Relaxed structures: amorphous Hf37Zr36Ta27 oxide

A learned potential made each cell by melting and quenching, and DFT then relaxed it at 0 K.

A cell of the glass, with its volume free (Hf12O68Ta8Zr12), relaxed in r2SCAN+rVV10:
100
Lattice="10.7491 0 0 0 10.7491 0 0 0 10.7491" pbc="T T T"
Zr 9.891 0.148 0.005
Hf 5.563 2.636 0.133
O 4.989 4.64 0.102
O 8.459 9.133 0.105
O 1.986 10.151 0.072
O 3.533 2.221 0.447
O 0.652 7.261 0.418
O 7.504 3.63 0.49
O 0.972 4.311 0.474
O 0.364 1.803 0.699
O 3.284 8.143 0.873
O 5.851 9.121 0.86
Zr 4.027 6.202 1.244
O 9.515 5.866 1.432
Zr 1.804 2.848 1.603
O 0.069 9.853 1.635
O 6.027 1.538 1.847
Hf 7.633 5.256 1.772
O 8.831 0.722 1.884
O 5.969 6.427 1.881
Ta 2.086 9.365 1.903
Hf 0.663 5.883 2.07
O 2.796 5.009 2.187
O 3.515 10.523 2.252
Ta 6.051 8.371 2.565
O 1.788 7.562 2.692
Ta 7.597 1.82 3.047
O 6.55 3.781 3.01
O 7.791 8.034 3.066
O 3.223 2.486 3.168
O 0.84 3.983 3.213
Ta 10.107 10.606 3.314
Hf 4.537 0.993 3.432
O 4.466 7.713 3.375
O 8.92 3.105 3.473
O 5.926 10.015 3.532
O 0.235 1.416 3.75
O 1.413 9.858 3.687
O 7.977 5.604 3.827
O 10.516 6.577 3.758
O 8.346 0.36 4.233
O 4.633 5.099 4.325
O 9.981 9.019 4.331
Zr 2.767 4.16 4.359
O 6.287 1.626 4.463
Hf 1.114 7.979 4.569
Ta 6.472 4.775 4.719
Hf 8.849 7.261 4.707
Ta 10.38 3.105 4.813
O 2.285 6.072 4.911
O 4.365 0.313 5.333
Hf 4.152 6.983 5.331
Hf 6.579 10.346 5.444
O 1.476 2.915 5.514
O 6.199 6.554 5.531
O 2.809 8.487 5.55
O 10.339 4.72 5.72
O 7.77 8.735 5.784
O 3.896 3.161 5.906
O 9.534 2.096 6.14
O 6.663 3.695 6.22
O 10.561 7.62 6.205
O 5.283 8.848 6.393
O 8.461 6.185 6.495
Hf 3.488 9.884 6.791
O 6.716 0.869 7.06
Hf 5.363 2.425 7.139
O 1.333 9.968 7.072
O 3.925 6.393 7.229
Zr 2.333 2.788 7.341
Hf 7.056 7.522 7.269
O 9.235 10.302 7.348
Zr 10.367 5.864 7.44
O 3.695 1.067 7.707
Ta 10.553 9.049 7.656
Zr 8.634 1.442 7.838
O 0.996 4.207 8.024
O 3.958 3.556 8.335
O 0.97 7.258 8.325
O 6.4 5.863 8.377
O 9.007 7.676 8.385
O 9.03 3.333 8.558
O 6.554 8.913 8.73
Zr 4.453 5.403 8.795
O 3.398 9.413 8.791
O 6.334 2.993 8.935
O 10.26 1.271 9.106
O 1.831 2.033 9.167
Zr 7.703 4.633 9.408
O 9.747 5.424 9.412
Zr 0.137 3.25 9.642
O 10.738 9.256 9.578
Zr 3.221 0.628 9.773
Zr 2.081 8.106 9.803
O 7.969 0.699 9.88
O 3.226 6.367 10.029
O 5.305 0.647 10.053
Ta 6.782 9.963 10.177
Hf 9.458 7.295 10.419
O 7.657 6.277 10.666

A cell of the glass, with its volume free (Hf12O68Ta8Zr12), relaxed in r2SCAN+rVV10:
100
Lattice="10.8139 0 0 0 10.8139 0 0 0 10.8139" pbc="T T T"
O 4.886 5.765 0.081
Hf 2.433 0.566 0.277
O 8.894 6.147 0.294
Hf 10.043 0.354 0.528
O 2.655 4.807 0.723
O 6.775 7.393 0.671
O 4.476 0.085 0.788
O 8.051 3.306 0.802
Hf 9.653 8.012 0.832
Zr 6.903 5.219 0.876
O 3.03 2.375 1.267
Zr 1.071 3.529 1.501
Hf 3.505 6.522 1.544
O 5.326 3.554 1.667
O 0.541 7.722 1.838
O 10.313 2.164 1.897
O 4.362 8.252 1.954
O 2.277 10.647 2.17
O 10.159 10.233 2.271
O 10.526 4.698 2.501
O 5.522 6.076 2.514
O 8.722 7.634 2.564
Zr 6.72 7.95 2.622
O 6.444 9.923 2.582
Ta 8.89 3.181 2.726
O 7.708 4.787 2.737
Zr 4.209 10.004 2.804
O 7.874 1.651 3.05
Zr 4.102 2.656 3.012
O 2.171 6.026 3.107
O 2.219 3.325 3.414
Hf 0.102 6.617 3.393
Zr 0.807 10.14 3.594
O 4.752 0.915 3.836
O 4.293 4.353 4.137
Zr 6.234 4.968 4.201
Zr 7.133 0.128 4.303
O 9.156 3.533 4.61
O 6.817 7.021 4.561
O 0.466 8.406 4.565
O 2.786 9.79 4.609
O 0.478 0.865 4.723
O 9.346 6.284 4.727
O 5.202 9.14 4.667
Ta 2.477 4.933 4.837
O 8.329 9.301 4.822
O 6.62 3.092 5.032
O 0.672 4.021 5.034
O 3.428 6.65 5.403
O 1.022 6.232 5.513
O 8.517 0.956 5.616
Ta 8.357 7.692 5.733
Hf 1.053 2.263 5.918
Ta 4.246 10.589 5.911
O 6.024 0.338 5.972
O 3.035 1.361 6.017
O 5.705 5.475 6.05
Ta 8.134 2.658 6.105
Hf 5.165 7.475 6.116
Zr 1.893 8.094 6.147
Hf 10.151 5.063 6.195
O 2.721 3.754 6.344
O 8.154 4.802 6.759
O 10.084 2.893 6.923
O 3.883 8.939 6.88
O 6.966 7.961 6.951
O 9.54 7.036 7.178
O 1.152 9.415 7.45
O 5.024 3.332 7.563
O 4.416 0.58 7.847
Ta 3.481 2.419 7.759
Hf 6.361 4.828 7.797
O 7.359 2.609 7.888
O 1.465 2.086 7.974
O 2.056 7.092 8.038
O 0.261 5.019 8.119
O 4.942 6.463 8.094
O 3.012 4.126 9.032
Zr 10.788 2.998 9.086
Zr 9.389 6.036 9.139
O 7.282 6.2 9.121
Hf 1.579 8.741 9.25
O 8.937 4.045 9.254
O 5.829 9.286 9.327
Hf 1.85 5.685 9.506
Ta 4.991 0.059 9.698
O 9.34 1.559 9.744
O 3.774 1.856 9.747
Zr 5.704 7.346 9.683
O 3.12 10.031 9.681
Ta 7.693 2.581 9.821
O 6.169 3.925 9.916
O 0.02 7.394 9.852
O 6.523 1.115 10.11
O 0.437 4.464 10.499
O 2.708 7.278 10.582
O 0.786 10.133 10.628
O 0.921 1.923 10.723
Hf 4.186 3.655 10.75
O 8.918 9.656 10.808

A cell of the glass, with its volume free (Hf11O66Ta8Zr12), relaxed in r2SCAN+rVV10:
97
Lattice="10.7398 0 0 0 10.7398 0 0 0 10.7398" pbc="T T T"
Zr 0.728 2.414 0.069
O 9.504 2.982 0.308
Ta 9.415 8.889 0.546
O 2.85 2.685 0.602
Zr 9.587 5.037 0.693
Zr 6.409 5.52 0.823
O 8.488 7.037 0.786
O 5.154 4.063 0.88
O 10.406 10.361 0.999
Hf 2.174 7.525 1.074
O 0.716 4.368 1.199
Hf 4.375 10.051 1.169
O 4.812 1.428 1.652
O 0.902 1.73 1.977
O 7.935 4.842 2.186
O 3.833 8.251 2.158
O 0.882 8.546 2.347
O 2.761 10.723 2.298
O 6.25 6.839 2.398
O 8.581 9.07 2.366
Hf 2.856 2.053 2.532
O 10.163 6.066 2.477
Hf 0.803 10.546 2.75
O 7.639 2.282 2.803
O 2.054 6.368 2.785
O 5.694 10.037 2.776
Zr 8.331 6.908 2.941
Ta 0.905 4.756 3.189
Zr 5.964 1.364 3.346
O 2.472 3.789 3.46
O 10.221 3.439 3.728
Zr 5.24 8.124 3.679
O 9.788 0.388 3.889
Ta 8.088 3.721 3.985
O 4.152 1.733 4.171
Hf 1.079 7.579 4.19
Ta 8.472 9.777 4.231
O 9.707 8.048 4.312
O 1.556 1.456 4.445
O 7.272 8.142 4.383
O 6.248 3.612 4.531
O 1.128 9.647 4.588
O 7.109 0.31 4.721
O 8.253 5.636 4.679
O 0.62 5.716 4.832
O 4.967 6.583 5.097
Ta 10.517 1.909 5.202
O 8.714 2.578 5.44
O 5.137 9.268 5.501
O 2.608 7.933 5.571
Hf 3.153 1.897 5.928
Zr 5.165 4.743 6.007
Zr 8.718 7.329 6.047
O 8.459 9.51 6.21
O 3.481 3.767 6.341
O 0.726 3.025 6.393
O 10.572 0.432 6.501
Hf 1.484 9.485 6.538
O 4.99 1.331 6.615
O 10.684 8.119 6.679
Zr 6.321 10.709 6.671
Zr 4.342 7.853 6.761
O 2.519 0.439 7.245
O 9.501 5.926 7.224
O 6.561 4.393 7.325
O 7.194 7.216 7.418
O 4.305 6.011 7.63
Hf 0.051 4.351 7.749
O 1.376 5.968 7.918
O 2.969 8.764 7.938
O 7.729 0.677 8.004
O 5.718 9.253 8.068
Hf 9.534 10.419 8.063
O 8.985 3.559 8.163
Zr 7.784 5.411 8.43
O 0.701 9.533 8.575
Hf 0.081 7.365 8.659
Zr 2.975 5.074 8.901
O 9.019 8.422 8.94
O 4.188 3.437 9.04
O 1.286 3.692 9.169
Ta 2.657 10.364 9.191
O 9.884 1.111 9.363
Ta 6.805 8.483 9.425
Hf 8.279 2.304 9.544
O 9.947 5.663 9.533
O 6.48 6.607 9.765
O 1.585 0.892 9.861
O 4.183 0.501 10.018
O 6.457 1.945 10.228
O 7.658 4.45 10.282
Ta 4.691 2.49 10.545
O 2.904 6.188 10.491
O 7.924 9.77 10.486
O 0.317 7.802 10.672
O 5.567 8.861 10.724
O 2.767 9.182 10.713
